Relaxed surfaces of TaRh3 (Pm-3m)

Miller indices refer to the conventional cell with roughly a = 3.9 Å. A slab's termination, or an adsorbate's site, needn't be the most stable one. Unless it was free, the lattice is the bulk crystal's, which may come from another functional.

A (111) slab (21 Rh and 7 Ta atoms), relaxed in r2SCAN:
28
Lattice="5.4643 0 0 2.7321 4.7322 0 0 0 28.2847" pbc="T T F"
Rh 1.376 0.794 7.488
Rh 4.088 0.794 7.488
Rh 2.732 3.144 7.488
Ta 5.464 3.155 7.607
Ta 2.732 1.577 9.576
Rh 5.464 1.582 9.693
Rh 4.102 3.941 9.693
Rh 6.826 3.941 9.693
Ta 0 0 11.938
Rh 2.732 0.004 11.911
Rh 1.37 2.364 11.911
Rh 4.094 2.364 11.911
Rh 1.366 0.789 14.142
Rh 4.098 0.789 14.142
Rh 2.732 3.155 14.142
Ta 5.464 3.155 14.142
Ta 2.732 1.577 16.347
Rh 5.464 1.573 16.373
Rh 4.094 3.946 16.373
Rh 6.834 3.946 16.373
Rh 4.102 2.368 18.592
Rh 6.826 2.368 18.592
Rh 5.464 4.727 18.592
Ta 0 0 18.709
Ta 5.464 3.155 20.677
Rh 1.356 0.783 20.797
Rh 4.108 0.783 20.797
Rh 2.732 3.166 20.797

A (110) slab (36 Rh and 12 Ta atoms), relaxed in r2SCAN:
48
Lattice="5.4643 0 0 0 7.7276 0 0 0 31.2928" pbc="T T F"
Rh 1.332 5.796 7.595
Rh 4.133 5.796 7.595
Rh 2.732 0.012 8.893
Rh 2.732 3.852 8.893
Ta 0 3.969 8.918
Ta 0 7.622 8.918
Rh 1.352 1.932 10.108
Rh 4.112 1.932 10.108
Rh 1.367 5.796 10.207
Rh 4.097 5.796 10.207
Rh 0 0.013 11.544
Ta 2.732 0.047 11.54
Ta 2.732 3.817 11.54
Rh 0 3.85 11.544
Rh 1.359 1.932 12.919
Rh 4.106 1.932 12.919
Rh 1.375 5.796 12.914
Rh 4.089 5.796 12.914
Ta 0 3.883 14.288
Rh 2.732 3.867 14.282
Ta 0 7.708 14.288
Rh 2.732 7.725 14.282
Rh 1.365 1.932 15.64
Rh 4.099 1.932 15.64
Rh 1.367 5.796 15.653
Rh 4.097 5.796 15.653
Rh 0 0.003 17.011
Ta 2.732 0.02 17.005
Ta 2.732 3.844 17.005
Rh 0 3.861 17.011
Rh 1.357 1.932 18.379
Rh 4.107 1.932 18.379
Rh 1.374 5.796 18.373
Rh 4.091 5.796 18.373
Rh 2.732 3.877 19.749
Rh 2.732 7.714 19.749
Ta 0 3.911 19.752
Ta 0 7.681 19.752
Rh 1.365 1.932 21.086
Rh 4.099 1.932 21.086
Rh 1.38 5.796 21.185
Rh 4.084 5.796 21.185
Ta 2.732 0.105 22.375
Ta 2.732 3.759 22.375
Rh 0 3.875 22.4
Rh 0 7.716 22.4
Rh 1.4 1.932 23.698
Rh 4.064 1.932 23.698

A (221) slab (48 Rh and 16 Ta atoms), relaxed in r2SCAN:
64
Lattice="5.4643 0 0 0 16.3928 0 0 0 25.2035" pbc="T T F"
Rh 0 15.453 7.517
Ta 2.732 15.391 7.689
Rh 1.351 13.201 8.133
Rh 4.114 13.201 8.133
Rh 1.396 4.986 8.229
Rh 4.069 4.986 8.229
Rh 0 2.724 8.808
Rh 2.732 10.916 8.777
Ta 2.732 2.825 8.875
Ta 0 10.953 8.901
Rh 1.379 0.503 9.305
Rh 4.086 0.503 9.305
Rh 1.373 8.651 9.409
Rh 4.091 8.651 9.409
Ta 0 14.573 9.919
Ta 2.732 6.366 10.027
Rh 2.732 14.603 10.035
Rh 0 6.391 10.081
Rh 1.366 4.096 10.706
Rh 4.098 4.096 10.706
Rh 1.364 12.3 10.683
Rh 4.101 12.3 10.683
Ta 2.732 9.979 11.203
Ta 0 1.81 11.298
Rh 2.732 1.815 11.306
Rh 0 10.013 11.318
Rh 1.368 7.742 11.974
Rh 4.096 7.742 11.974
Rh 1.376 15.939 11.962
Rh 4.088 15.939 11.962
Ta 0 5.493 12.57
Rh 2.732 5.462 12.614
Ta 2.732 13.632 12.633
Rh 0 13.663 12.59
Rh 1.356 3.186 13.241
Rh 4.108 3.186 13.241
Rh 1.364 11.383 13.229
Rh 4.1 11.383 13.229
Rh 0 0.917 13.897
Ta 2.732 0.922 13.905
Rh 2.732 9.112 13.886
Ta 0 9.146 14
Rh 1.369 6.825 14.52
Rh 4.096 6.825 14.52
Rh 1.366 15.029 14.498
Rh 4.098 15.029 14.498
Rh 2.732 12.734 15.123
Rh 0 4.522 15.168
Ta 0 12.759 15.177
Ta 2.732 4.552 15.285
Rh 1.359 10.474 15.794
Rh 4.105 10.474 15.794
Rh 1.354 2.229 15.899
Rh 4.111 2.229 15.899
Ta 2.732 8.172 16.303
Ta 0 16.3 16.328
Rh 2.732 0.008 16.396
Rh 0 8.209 16.426
Rh 1.336 14.139 16.975
Rh 4.128 14.139 16.975
Rh 1.381 5.924 17.07
Rh 4.083 5.924 17.07
Ta 0 3.734 17.515
Rh 2.732 3.672 17.686

A (211) slab (42 Rh and 14 Ta atoms), relaxed in r2SCAN:
56
Lattice="5.4643 0 0 0 13.3847 0 0 0 25.9418" pbc="T T F"
Rh 0 10.967 7.549
Ta 2.732 11.215 7.73
Rh 1.365 13.364 8.274
Rh 4.099 13.364 8.274
Rh 1.362 6.791 8.356
Rh 4.103 6.791 8.356
Rh 2.732 2.184 9.049
Rh 2.732 8.977 8.973
Ta 0 8.904 9.059
Ta 0 2.205 9.163
Rh 1.349 4.444 9.802
Rh 4.116 4.444 9.802
Rh 1.366 11.156 9.867
Rh 4.098 11.156 9.867
Ta 2.732 0.021 10.521
Rh 0 0.003 10.631
Rh 0 6.681 10.609
Ta 2.732 6.686 10.579
Rh 1.368 2.23 11.385
Rh 4.097 2.23 11.385
Rh 1.36 8.926 11.417
Rh 4.104 8.926 11.417
Ta 0 4.472 12.096
Rh 2.732 4.47 12.175
Rh 2.732 11.143 12.224
Ta 0 11.151 12.222
Rh 1.366 0 12.971
Rh 4.098 0 12.971
Rh 1.366 6.692 12.971
Rh 4.098 6.692 12.971
Rh 0 2.242 13.718
Ta 2.732 2.234 13.72
Rh 0 8.914 13.767
Ta 2.732 8.913 13.846
Rh 1.372 4.459 14.524
Rh 4.092 4.459 14.524
Rh 1.364 11.154 14.556
Rh 4.1 11.154 14.556
Rh 2.732 6.704 15.333
Rh 2.732 13.381 15.311
Ta 0 6.698 15.363
Ta 0 13.363 15.421
Rh 1.366 2.229 16.075
Rh 4.098 2.229 16.075
Rh 1.384 8.941 16.14
Rh 4.081 8.941 16.14
Ta 2.732 11.18 16.778
Ta 2.732 4.481 16.883
Rh 0 11.201 16.893
Rh 0 4.407 16.969
Rh 1.371 6.594 17.586
Rh 4.094 6.594 17.586
Rh 1.367 0.021 17.668
Rh 4.097 0.021 17.668
Ta 0 2.169 18.212
Rh 2.732 2.417 18.393
